Relaxed structures: I4/mcm Ni2B(101) on P63/mmc Ru(10-11)

4 cells of Ni2B(101) on 5 of Ru(10-11), with [1-1-1] along [4-51-3]; the film is strained by +4.3% and −1.2% in the plane and −1.3% along its normal. The learned potential PET-MAD placed the film on the substrate, for up to three pairs of terminations. DFT then relaxed up to 6 Å on each side of the interface, with the rest of the substrate held and the rest of the film rigid, and the same atoms of each slab alone.

The interface (28 B, 56 Ni and 60 Ru atoms), relaxed in r2SCAN+rVV10:
144
Lattice="-6.7479 -4.8653 0 6.7479 -4.8653 0 0 0 35.84" pbc="T T F"
Ru -5.4 -5.038 6.977
Ru -2.7 -5.038 6.977
Ru -0.001 -5.038 6.977
Ru 2.698 -5.038 6.977
Ru 5.397 -5.038 6.977
Ru -1.35 -7.259 7.262
Ru 1.349 -7.259 7.262
Ru -2.699 -2.393 7.262
Ru 0 -2.393 7.262
Ru 2.699 -2.393 7.262
Ru -0.002 -8.813 8.933
Ru -4.051 -3.947 8.933
Ru -1.352 -3.947 8.933
Ru 1.348 -3.947 8.933
Ru 4.047 -3.947 8.933
Ru -2.7 -6.187 9.238
Ru 0 -6.187 9.238
Ru 2.699 -6.187 9.238
Ru -1.35 -1.321 9.238
Ru 1.349 -1.321 9.238
Ru -1.35 -7.674 10.987
Ru 1.349 -7.674 10.987
Ru -2.7 -2.808 10.987
Ru -0.001 -2.808 10.987
Ru 2.698 -2.808 10.987
Ru -4.049 -5.054 11.324
Ru -1.35 -5.054 11.324
Ru 1.349 -5.054 11.324
Ru 4.048 -5.054 11.324
Ru -0.001 -0.188 11.324
Ru -2.693 -6.563 13.024
Ru 0.004 -6.56 13.014
Ru 2.702 -6.552 13.009
Ru -1.352 -1.693 13.012
Ru 1.344 -1.696 13.019
Ru -5.405 -3.942 13.349
Ru -2.693 -3.943 13.346
Ru -0.007 -3.934 13.352
Ru 2.699 -3.931 13.367
Ru 5.409 -3.934 13.358
Ru -4.043 -5.412 15.044
Ru -1.356 -5.417 15.082
Ru 1.356 -5.37 15.062
Ru 4.047 -5.388 15.065
Ru 0 -0.535 15.103
Ru 0 -7.653 15.409
Ru 2.693 -7.687 15.375
Ru -1.325 -2.785 15.388
Ru 1.346 -2.773 15.448
Ru -2.703 -7.651 15.476
Ru -2.691 -4.344 17.041
Ru -5.399 -4.342 17.082
Ru -0.007 -4.312 17.12
Ru 2.697 -4.308 17.165
Ru 5.382 -4.277 17.18
Ru 4.018 -6.658 17.277
Ru 1.418 -6.573 17.297
Ru -4.065 -6.564 17.451
Ru -1.278 -6.525 17.47
Ru -0.089 -1.639 17.462
Ni 0.548 -7.89 19.073
B 2.761 -7.042 19.139
B -0.648 -4.751 19.143
Ni 1.011 -3.086 19.054
Ni -2.676 -5.439 19.211
Ni 4.085 -5.325 19.171
B 6.171 -4.741 19.154
Ni -1.932 -3.107 19.307
Ni -2.115 -7.909 19.437
Ni -5.385 -5.493 19.457
Ni 1.335 -5.498 19.504
B 2.768 -2.206 19.501
Ni -4.076 -3.769 20.492
Ni -0.698 -1.422 20.52
Ni -0.722 -6.267 20.564
Ni 2.7 -3.863 20.674
B 1.247 -7.087 20.846
B -2.088 -4.604 20.895
B 4.667 -4.648 20.933
B 1.312 -2.213 20.881
Ni -0.11 -3.839 21.034
Ni -0.136 -8.735 21.115
Ni 3.235 -6.291 21.111
Ni -3.466 -6.237 21.245
Ni -2.103 -3.013 22.141
Ni -2.107 -7.893 22.172
Ni -5.517 -5.451 22.152
Ni 1.229 -5.459 22.156
B -0.126 -7.074 22.407
B -3.505 -4.587 22.429
B -0.108 -2.209 22.389
B 3.255 -4.656 22.456
Ni 1.866 -7.899 22.671
Ni -1.495 -5.461 22.698
Ni 5.266 -5.485 22.692
Ni 1.844 -3.025 22.72
Ni -0.166 -8.687 23.731
Ni -3.54 -6.254 23.731
Ni 3.208 -6.254 23.731
Ni -0.166 -3.821 23.731
B -1.55 -7.099 23.996
B -4.923 -4.666 23.996
B 1.825 -4.666 23.996
B -1.55 -2.234 23.996
Ni 0.438 -6.252 24.267
Ni -2.936 -3.819 24.267
Ni 3.812 -3.819 24.267
Ni 0.438 -1.386 24.267
Ni 1.769 -7.908 25.318
Ni -1.605 -5.476 25.318
Ni 5.143 -5.476 25.318
Ni 1.769 -3.043 25.318
B -2.992 -7.054 25.578
B -6.366 -4.621 25.578
B 0.382 -4.621 25.578
B -2.992 -2.188 25.578
Ni -1.004 -7.904 25.821
Ni -4.378 -5.471 25.821
Ni 2.37 -5.471 25.821
Ni -1.004 -3.038 25.821
Ni 0.341 -6.273 26.831
Ni -3.033 -3.84 26.831
Ni 3.715 -3.84 26.831
Ni 0.341 -1.407 26.831
B 2.31 -7.091 27.17
B -1.064 -4.659 27.17
B 5.684 -4.659 27.17
B 2.31 -2.226 27.17
Ni 0.933 -8.711 27.453
Ni -2.441 -6.278 27.453
Ni 4.307 -6.278 27.453
Ni 0.933 -3.845 27.453
Ni -1.109 -7.968 28.483
Ni -4.483 -5.535 28.483
Ni 2.264 -5.535 28.483
Ni -1.109 -3.103 28.483
B 0.901 -7.057 28.638
B -2.473 -4.624 28.638
B 4.275 -4.624 28.638
B 0.901 -2.192 28.638
Ni -0.525 -5.506 28.877
Ni -3.899 -3.073 28.877
Ni 2.849 -3.073 28.877
Ni -0.525 -0.64 28.877

The strained slab of I4/mcm Ni2B(101) alone (28 B and 56 Ni atoms), relaxed in r2SCAN+rVV10:
84
Lattice="-6.7479 -4.8653 0 6.7479 -4.8653 0 0 0 23.04" pbc="T T F"
Ni 0.753 -7.933 6.633
Ni -2.622 -5.5 6.632
Ni 4.126 -5.5 6.632
Ni 0.752 -3.067 6.633
B 2.708 -7.065 6.896
B -0.666 -4.633 6.896
B 6.082 -4.633 6.896
B 2.707 -2.199 6.896
Ni -2.009 -7.97 7.053
Ni -5.384 -5.537 7.054
Ni 1.364 -5.537 7.054
Ni -2.009 -3.105 7.053
Ni -0.687 -6.282 8.074
Ni -4.06 -3.849 8.074
Ni 2.688 -3.849 8.074
Ni -0.687 -1.417 8.074
B 1.311 -7.108 8.353
B -2.063 -4.676 8.352
B 4.685 -4.676 8.353
B 1.311 -2.243 8.353
Ni -0.072 -8.71 8.677
Ni -3.446 -6.277 8.677
Ni 3.302 -6.277 8.677
Ni -0.072 -3.845 8.677
Ni -2.11 -7.924 9.684
Ni -5.484 -5.492 9.684
Ni 1.264 -5.492 9.684
Ni -2.11 -3.059 9.684
B -0.125 -7.067 9.951
B -3.499 -4.634 9.951
B 3.249 -4.634 9.951
B -0.125 -2.202 9.951
Ni 1.872 -7.919 10.205
Ni -1.502 -5.486 10.205
Ni 5.246 -5.487 10.205
Ni 1.872 -3.054 10.205
Ni -0.171 -8.7 11.253
Ni -3.545 -6.268 11.253
Ni 3.203 -6.268 11.253
Ni -0.171 -3.835 11.253
B -1.554 -7.113 11.518
B -4.928 -4.68 11.518
B 1.82 -4.68 11.518
B -1.554 -2.247 11.518
Ni 0.433 -6.265 11.788
Ni -2.941 -3.833 11.788
Ni 3.807 -3.833 11.788
Ni 0.433 -1.4 11.788
Ni 1.764 -7.922 12.839
Ni -1.609 -5.489 12.839
Ni 5.138 -5.489 12.839
Ni 1.764 -3.057 12.839
B -2.997 -7.067 13.099
B -6.371 -4.635 13.099
B 0.377 -4.635 13.099
B -2.997 -2.202 13.099
Ni -1.009 -7.917 13.342
Ni -4.383 -5.484 13.342
Ni 2.365 -5.484 13.342
Ni -1.009 -3.052 13.342
Ni 0.337 -6.286 14.352
Ni -3.037 -3.853 14.352
Ni 3.71 -3.853 14.352
Ni 0.337 -1.421 14.352
B 2.306 -7.105 14.692
B -1.068 -4.672 14.692
B 5.679 -4.672 14.692
B 2.306 -2.24 14.692
Ni 0.929 -8.724 14.975
Ni -2.445 -6.292 14.975
Ni 4.303 -6.292 14.975
Ni 0.929 -3.859 14.975
Ni -1.114 -7.981 16.005
Ni -4.488 -5.549 16.005
Ni 2.26 -5.549 16.005
Ni -1.114 -3.116 16.005
B 0.897 -7.071 16.16
B -2.477 -4.638 16.16
B 4.271 -4.638 16.16
B 0.897 -2.205 16.16
Ni -0.53 -5.519 16.398
Ni -3.904 -3.087 16.398
Ni 2.844 -3.087 16.398
Ni -0.53 -0.654 16.398
